Relaxed surfaces of Li3BO (R-3m)

Miller indices refer to the conventional cell with roughly a = 3.2 Å, c = 60.1 Å. A slab's termination, or an adsorbate's site, needn't be the most stable one. Unless it was free, the lattice is the bulk crystal's, which may come from another functional.

A (0001) slab (4 B, 12 Li and 4 O atoms), relaxed in r2SCAN:
20
Lattice="3.1513 0 0 -1.5756 2.7291 0 0 0 31.5537" pbc="T T F"
Li 0 0 7.106
B 1.576 0.91 8.418
B 0 1.819 8.417
Li 0 0 9.66
Li 1.576 0.91 11.114
O 0 0 11.758
Li 0 1.819 12.427
Li 0 0 13.766
O 0 1.819 14.437
Li 1.576 0.91 15.109
Li 0 1.819 16.444
O 1.576 0.91 17.117
Li 0 0 17.788
Li 1.576 0.91 19.127
O 0 0 19.795
Li 0 1.819 20.439
Li 0 0 21.893
B 1.576 0.91 23.137
B 0 1.819 23.136
Li 0 0 24.447
